Relaxed structures from a DFT study of gaseous GeH3F; name: fluorogermane

They can include metastable forms and fragments. An ion may have rearranged or come apart. Learned potentials proposed many of the starting structures.

The neutral form of GeH3F (1 F, 1 Ge and 3 H atoms, singlet), relaxed in ωB97X-D3(BJ):
5
pbc="F F F"
Ge -0.062 -0.007 0.067
H -0.755 -1.357 -0.13
H -1.021 1.173 -0.106
H 0.719 0.063 1.381
F 1.119 0.128 -1.212

The cation of GeH3F (1 F, 1 Ge and 3 H atoms, charge +1, doublet), relaxed in ωB97X-D3(BJ):
5
pbc="F F F"
Ge -0.218 0.679 0.654
H -0.335 -1.764 -0.711
H -0.948 1.273 -0.562
H 1.27 0.972 0.888
F 0.231 -1.159 -0.269

The anion of GeH3F (1 F, 1 Ge and 3 H atoms, charge -1, doublet), relaxed in ωB97X-D3(BJ):
5
pbc="F F F"
Ge 0.243 0.012 0.115
H -0.62 -1.28 -0.098
H -0.755 1.207 -0.071
H 0.257 -0.006 1.78
F 0.875 0.067 -1.725
